Relaxed structures from a DFT study of an O vacancy holding one H in amorphous Ga-Zn oxide (Ga:Zn = 5:1)

They can include metastable forms and reference structures, such as a clean host or a free molecule. Learned potentials proposed many of the starting structures, and made any amorphous part.

A periodic cell (Ga60HO101Zn12, charge +1), relaxed in HSE06:
174
Lattice="12.8936 0 0 0 12.8936 0 0 0 12.8936" pbc="T T T"
O 5.905 0.13 0.009
Ga 7.499 1.087 0.14
O 9.344 1.085 0.097
O 11.899 2.568 0.122
O 2.071 2.981 0.105
O 3.705 11.64 0.15
O 0.445 5.05 0.287
Zn 7.193 7.593 0.291
O 1.039 12.891 0.366
O 0.21 7.589 0.455
Ga 5.298 5.055 0.601
O 3.552 5.619 0.551
O 3.464 8.71 0.564
Ga 12.279 9.418 0.618
Ga 2.145 4.58 0.985
Zn 10.16 12.412 1.017
O 7.869 9.29 1.126
O 11.624 11.174 1.11
Zn 2.139 1.387 1.227
O 10.699 8.466 1.224
O 8.532 4.051 1.34
O 11.014 5.978 1.383
O 6.037 6.598 1.367
Ga 4.748 12.435 1.372
O 0.938 10.084 1.533
O 5.509 3.76 1.803
Ga 12.871 6.335 1.827
Ga 0.331 11.842 1.764
Ga 12.017 2.246 1.927
O 7.307 1.385 1.988
Ga 2.539 9.306 1.994
Ga 7.138 3.211 2.178
Ga 9.939 4.766 2.249
O 8.672 11.824 2.164
O 3.672 0.771 2.262
O 11.225 0.671 2.45
O 0.878 2.234 2.551
O 1.453 5.299 2.558
Ga 8.532 10.055 2.676
O 11.181 3.58 2.901
Ga 10.54 7.542 2.94
O 5.652 12.096 2.985
Ga 5.788 6.716 3.109
O 3.494 10.412 3.119
Ga 7.433 12.768 3.08
O 2.042 7.999 3.198
O 1.049 12.427 3.416
O 12.314 7.247 3.46
O 9.534 6.017 3.555
Ga 2.571 6.306 3.597
O 4.286 5.791 3.742
O 9.636 8.958 3.663
Ga 4.359 0.36 3.914
O 5.999 8.354 3.92
H 8.468 2.642 3.962
O 7.681 3.216 4.01
Ga 0.974 1.241 4.108
Zn 5.114 10.099 4.081
Ga 10.796 0.715 4.257
O 7.929 10.636 4.38
Zn 2.185 11.04 4.424
O 6.716 5.872 4.514
Ga 0.695 8.062 4.638
Zn 11.91 3.588 4.673
O 0.579 9.934 4.713
O 7.245 0.417 4.818
O 4.849 1.923 4.767
O 12.302 1.662 4.958
Zn 8.615 5.238 5.093
O 1.777 6.552 5.224
O 10.998 12.021 5.184
O 3.564 12.298 5.239
Ga 6.594 2.195 5.343
Ga 4.92 5.252 5.447
Ga 9.122 9.504 5.447
Ga 6.658 7.559 5.474
O 1.988 1.836 5.603
Ga 12.063 10.606 5.639
Ga 9.637 2.142 5.92
O 10.23 3.964 5.871
O 5.837 10.474 5.873
Ga 7.266 11.71 5.931
O 3.227 4.418 6.017
Ga 3.696 2.637 6.127
O 12.83 4.487 6.095
O 10.889 9.228 6.087
O 8.242 7.999 6.171
O 5.692 3.775 6.297
O 5.172 6.864 6.374
Ga 1.589 5.225 6.457
O 3.173 9.584 6.456
O 7.909 2.539 6.553
O 0.448 8.094 6.655
O 8.687 10.807 6.821
O 7.988 5.463 6.96
Ga 11.317 4.88 7.093
Ga 3.697 12.679 7.052
Zn 11.101 12.722 7.121
O 10.713 6.619 7.192
Ga 1.169 1.448 7.262
Ga 4.761 9.964 7.26
O 6.886 0.04 7.374
Ga 11.677 8.212 7.439
O 12.322 11.218 7.385
O 9.807 1.155 7.501
O 4.051 1.525 7.537
Ga 2.016 8.648 7.465
O 1.917 12.637 7.557
Ga 6.85 4.253 7.742
Ga 8.921 6.838 7.786
O 12.418 1.114 7.989
Ga 8.082 1.34 8.118
O 1.213 5.337 8.249
Ga 4.803 7.015 8.182
O 4.618 11.566 8.169
O 2.972 7.249 8.257
O 1.78 2.68 8.49
O 5.474 8.702 8.459
Ga 8.609 10.15 8.512
Ga 0.852 11.474 8.484
O 11.539 4.333 8.848
O 5.707 5.494 8.787
O 8.883 8.386 8.811
O 7.24 2.889 8.945
O 1.524 9.804 8.859
Ga 6.271 12.232 8.987
Ga 0.477 3.832 9.22
O 11.928 8.607 9.176
O 7.061 10.613 9.36
Zn 3.365 1.853 9.511
O 9.017 5.895 9.493
Ga 2.105 6.214 9.608
O 9.992 10.903 9.589
O 8.031 0.353 9.727
Ga 12.328 0.926 9.814
O 5.485 0.605 10.069
O 0.448 12.3 10.13
Ga 10.46 5.051 10.223
O 4.683 3.1 10.276
Ga 5.814 9.381 10.254
Ga 6.312 2.224 10.411
Ga 5.024 4.865 10.424
Ga 10.917 9.47 10.386
O 12.892 2.494 10.54
O 3.541 5.84 10.632
Zn 8.487 7.413 10.594
Ga 0.928 9.257 10.551
Ga 9.37 12.376 10.591
O 10.73 0.768 10.702
O 0.87 4.854 10.758
O 1.331 7.468 10.775
O 3.002 0.482 10.983
O 4.375 8.47 11.033
O 5.026 10.896 10.997
O 9.788 3.753 11.335
O 11.296 6.314 11.381
O 7.151 8.705 11.435
O 2.046 10.442 11.445
Ga 4.638 12.613 11.5
O 9.768 8.704 11.607
O 12.328 9.671 11.588
Ga 1.676 12.251 11.641
Ga 0.202 6.39 11.83
O 6.149 5.142 11.863
Ga 10.402 2.155 11.955
O 7.185 2.544 11.971
Ga 0.479 3.389 12.097
Ga 3.738 9.943 12.071
O 8.878 11.548 12.144
Zn 8.105 4.439 12.245
Zn 3.575 7.157 12.186
Ga 8.416 9.837 12.33
O 8.636 6.442 12.49
Ga 10.333 7.127 12.821

A periodic cell (Ga60HO101Zn12, charge +1), relaxed in r2SCAN:
174
Lattice="12.8936 0 0 0 12.8936 0 0 0 12.8936" pbc="T T T"
O 5.705 0.372 0.098
Ga 7.298 1.308 0.149
O 0.386 4.928 0.12
O 3.499 5.536 0.104
Zn 7.121 7.439 0.087
O 3.606 11.738 0.229
O 11.634 2.377 0.256
O 0.222 7.518 0.344
O 1.9 2.838 0.397
O 0.984 0.081 0.463
Ga 5.26 5.073 0.51
Ga 12.232 9.347 0.501
O 3.45 8.75 0.645
Ga 2.128 4.602 0.813
Zn 9.878 12.27 0.773
O 11.444 11.093 0.853
O 7.869 9.089 1.017
O 10.684 8.404 1.117
O 8.426 4.092 1.223
O 11.01 5.912 1.228
O 5.906 6.647 1.29
O 0.847 10.077 1.466
Ga 4.564 12.636 1.46
Ga 0.089 11.782 1.563
Zn 1.775 1.429 1.742
O 5.454 3.764 1.692
Ga 12.804 6.318 1.737
O 8.333 11.686 1.889
O 7.237 1.501 1.996
Ga 2.489 9.413 2.034
Ga 11.546 2.078 2.102
Ga 9.812 4.838 2.122
O 10.502 0.613 2.262
Ga 7.101 3.344 2.277
O 1.469 5.375 2.372
O 3.441 0.813 2.49
Ga 8.363 9.975 2.569
O 11.029 3.685 2.81
O 0.347 2.093 2.946
Ga 10.487 7.583 2.859
Ga 7.418 12.813 2.947
Ga 5.735 6.802 3.045
O 5.568 12.246 3.034
O 2.026 8.06 3.203
O 3.505 10.475 3.173
O 12.804 12.402 3.271
O 9.422 6.11 3.408
O 12.274 7.265 3.373
Ga 2.533 6.339 3.521
O 9.644 9.048 3.557
O 4.249 5.85 3.699
O 5.976 8.42 3.877
Ga 10.931 12.65 3.869
O 7.676 3.438 3.997
Zn 5.3 10.239 3.956
Ga 4.282 0.433 4.072
H 9.898 11.584 4.235
O 7.757 10.55 4.274
Ga 0.236 0.943 4.508
Zn 11.92 3.694 4.456
O 6.647 5.968 4.468
Ga 0.657 8.068 4.587
O 7.536 0.394 4.708
O 11.177 1.648 4.694
O 0.732 9.966 4.735
Zn 2.556 10.663 4.845
O 5.058 1.883 4.908
Zn 8.518 5.076 4.884
Ga 6.919 2.175 5.101
O 1.677 6.477 5.122
Ga 9.162 9.551 5.336
Ga 4.971 5.361 5.423
O 3.502 12.358 5.383
Ga 6.649 7.628 5.455
O 12.056 12.412 5.573
O 1.413 1.665 5.658
O 10.313 4.032 5.821
Ga 7.277 11.731 5.849
O 12.884 4.342 5.946
O 5.802 10.536 5.873
Ga 12.371 10.625 5.889
Ga 9.949 2.228 5.978
O 3.315 4.369 5.965
O 10.955 9.384 6.035
O 8.279 8.059 6.077
Ga 1.632 5.113 6.335
O 8.124 2.507 6.427
Ga 4.231 2.81 6.362
O 5.787 3.889 6.356
O 5.197 6.927 6.44
O 3.148 9.714 6.497
O 0.431 8.188 6.575
O 8.723 10.854 6.709
O 8.089 5.47 6.771
Ga 11.455 4.903 7.013
O 10.792 6.628 7.008
Ga 3.716 12.709 7.185
O 6.857 0.076 7.265
Ga 4.796 9.987 7.298
O 9.883 1.002 7.35
Ga 1.189 1.434 7.429
Ga 11.655 8.236 7.373
Zn 11.288 12.661 7.399
Ga 1.959 8.719 7.457
O 4.019 1.573 7.637
Ga 8.995 6.841 7.597
Ga 7.034 4.342 7.729
O 12.373 11.048 7.737
O 1.98 12.655 7.807
Ga 8.155 1.304 7.957
O 2.89 7.277 8.024
O 1.171 5.32 8.084
O 12.447 1.146 8.218
Ga 4.752 6.974 8.319
O 4.666 11.573 8.259
Ga 8.66 10.147 8.408
O 5.388 8.714 8.516
O 1.794 2.688 8.64
O 8.99 8.379 8.662
Ga 0.938 11.494 8.748
O 7.336 2.852 8.818
O 11.604 4.308 8.782
O 6.039 5.566 8.769
Ga 6.38 12.26 8.941
O 1.636 9.798 8.955
O 11.967 8.417 9.122
Ga 0.529 3.895 9.282
O 9.072 5.855 9.314
O 7.093 10.589 9.267
Ga 2.124 6.252 9.431
O 10.055 10.871 9.495
O 8.117 0.282 9.559
Zn 3.333 1.927 9.626
Ga 12.415 0.979 10.031
O 3.889 6.152 9.992
O 5.582 0.618 10.057
Ga 10.478 5.01 10.12
O 4.728 3.201 10.174
Ga 6.34 2.28 10.271
Ga 5.188 4.947 10.321
Ga 5.834 9.427 10.259
Ga 11.004 9.416 10.26
Zn 8.533 7.368 10.411
O 0.54 12.369 10.36
Ga 9.398 12.326 10.537
O 1.18 5.051 10.582
O 10.739 0.741 10.72
O 12.865 2.635 10.71
Ga 1.123 9.267 10.667
O 1.594 7.499 10.859
O 3.082 0.549 11.034
O 4.398 8.578 11.12
O 9.761 3.737 11.247
O 5.23 10.943 11.223
O 11.371 6.244 11.252
O 7.203 8.61 11.287
O 9.849 8.616 11.475
O 12.403 9.62 11.494
O 2.166 10.512 11.513
Ga 4.713 12.682 11.505
Ga 0.282 6.333 11.697
O 6.178 5.309 11.819
Ga 1.83 12.318 11.843
Ga 10.224 2.116 11.917
O 7.093 2.693 11.868
O 8.921 11.384 12.022
Zn 3.441 7.268 12.082
Zn 8.087 4.468 12.157
Ga 3.845 10.017 12.217
O 8.669 6.398 12.333
Ga 8.473 9.678 12.256
Ga 0.264 3.126 12.439
O 9.058 0.976 12.714
Ga 10.37 7.058 12.682

A periodic cell (Ga60HO101Zn12, charge +1), relaxed in HSE06:
174
Lattice="12.8936 0 0 0 12.8936 0 0 0 12.8936" pbc="T T T"
O 5.714 0.382 0.084
Ga 7.306 1.316 0.134
O 0.392 4.934 0.108
O 3.501 5.541 0.111
Zn 7.134 7.454 0.109
O 3.625 11.748 0.226
O 11.64 2.378 0.255
O 0.221 7.521 0.34
O 1.891 2.852 0.401
O 1.002 0.068 0.472
Ga 5.261 5.081 0.51
Ga 12.233 9.351 0.501
O 3.447 8.77 0.656
Ga 2.125 4.611 0.807
O 11.454 11.094 0.849
Zn 9.88 12.27 0.77
O 7.888 9.1 1.02
O 10.699 8.393 1.122
O 8.431 4.098 1.228
O 11.019 5.911 1.232
O 5.91 6.647 1.298
Ga 4.571 12.666 1.445
O 0.845 10.074 1.472
Ga 0.094 11.779 1.564
Zn 1.777 1.438 1.742
O 5.464 3.773 1.686
Ga 12.805 6.335 1.737
O 8.342 11.682 1.899
O 7.242 1.501 1.98
Ga 2.485 9.415 2.048
Ga 11.548 2.078 2.1
Ga 9.822 4.837 2.122
O 10.511 0.614 2.257
Ga 7.104 3.342 2.268
O 1.468 5.39 2.36
O 3.452 0.828 2.485
Ga 8.377 9.976 2.575
O 11.026 3.678 2.81
O 0.341 2.083 2.947
Ga 10.491 7.579 2.864
Ga 7.407 12.812 2.927
O 5.562 12.254 3.015
Ga 5.724 6.793 3.05
O 2.02 8.058 3.208
O 3.5 10.461 3.194
O 12.798 12.402 3.268
O 9.429 6.105 3.406
O 12.275 7.269 3.374
Ga 2.523 6.339 3.524
O 9.648 9.041 3.562
O 4.237 5.857 3.705
O 5.961 8.4 3.89
Ga 10.925 12.638 3.853
O 7.662 3.43 3.989
Zn 5.296 10.222 3.961
Ga 4.286 0.432 4.064
H 9.875 11.577 4.206
O 7.749 10.522 4.273
Ga 0.212 0.94 4.506
Zn 11.91 3.683 4.464
O 6.632 5.959 4.471
Ga 0.656 8.068 4.591
O 7.526 0.369 4.689
O 11.172 1.644 4.694
O 0.726 9.961 4.752
O 5.068 1.875 4.908
Zn 8.502 5.071 4.882
Zn 2.551 10.665 4.862
Ga 6.928 2.147 5.08
O 1.671 6.474 5.122
Ga 9.154 9.528 5.34
Ga 4.957 5.362 5.426
O 3.5 12.371 5.377
Ga 6.642 7.613 5.456
O 12.018 12.394 5.554
O 1.377 1.65 5.666
O 10.318 4.021 5.832
Ga 7.278 11.713 5.842
O 3.308 4.356 5.942
O 12.878 4.361 5.945
O 5.793 10.538 5.875
Ga 12.354 10.618 5.888
Ga 9.948 2.225 5.978
O 10.948 9.376 6.042
O 8.271 8.04 6.072
Ga 4.239 2.811 6.349
Ga 1.632 5.107 6.328
O 8.122 2.482 6.403
O 5.771 3.902 6.366
O 5.194 6.92 6.448
O 3.141 9.727 6.519
O 0.432 8.187 6.58
O 8.711 10.829 6.706
O 8.094 5.457 6.778
Ga 11.452 4.9 7.014
O 10.787 6.622 7.016
Ga 3.711 12.715 7.177
O 6.876 0.065 7.257
Ga 4.794 9.996 7.305
O 9.891 1.025 7.363
Ga 1.191 1.428 7.437
Ga 11.654 8.226 7.368
Zn 11.294 12.675 7.384
Ga 1.951 8.729 7.47
O 3.999 1.58 7.619
Ga 8.993 6.828 7.606
Ga 7.017 4.348 7.73
O 12.38 11.058 7.725
O 1.982 12.652 7.809
Ga 8.158 1.302 7.948
O 2.885 7.296 8.039
O 1.213 5.3 8.083
O 12.456 1.129 8.23
O 4.673 11.589 8.243
Ga 4.747 6.982 8.325
Ga 8.65 10.137 8.411
O 5.372 8.723 8.526
O 1.782 2.672 8.656
O 8.948 8.367 8.659
Ga 0.931 11.502 8.749
O 7.335 2.849 8.798
O 11.619 4.322 8.784
O 6.042 5.574 8.774
Ga 6.386 12.262 8.93
O 1.61 9.803 8.965
O 11.938 8.417 9.113
Ga 0.537 3.9 9.283
O 9.085 5.856 9.322
O 7.086 10.591 9.26
Ga 2.13 6.256 9.434
O 8.125 0.28 9.548
O 10.043 10.859 9.498
Zn 3.339 1.939 9.629
Ga 12.422 0.983 10.04
O 3.894 6.151 9.977
O 5.599 0.619 10.053
Ga 10.486 5.01 10.122
O 4.743 3.208 10.162
Ga 6.349 2.282 10.256
Ga 5.192 4.954 10.321
Ga 5.836 9.429 10.268
Ga 11.006 9.418 10.264
Zn 8.54 7.374 10.418
O 0.554 12.379 10.363
Ga 9.4 12.326 10.53
O 1.171 5.068 10.574
O 10.745 0.736 10.723
O 12.866 2.641 10.714
Ga 1.135 9.274 10.681
O 1.596 7.504 10.865
O 3.096 0.553 11.038
O 4.416 8.579 11.149
O 9.776 3.735 11.247
O 5.224 10.946 11.217
O 11.369 6.244 11.259
O 7.209 8.624 11.296
O 9.855 8.621 11.482
O 12.408 9.617 11.492
O 2.175 10.518 11.52
Ga 4.725 12.685 11.495
Ga 0.279 6.34 11.694
O 7.105 2.69 11.849
O 6.175 5.297 11.821
Ga 1.845 12.324 11.845
Ga 10.233 2.113 11.914
O 8.93 11.386 12.015
Zn 3.43 7.288 12.11
Zn 8.097 4.47 12.159
Ga 3.852 10.026 12.224
O 8.672 6.407 12.339
Ga 8.48 9.683 12.255
Ga 0.261 3.136 12.439
O 9.062 0.98 12.706
Ga 10.374 7.057 12.687
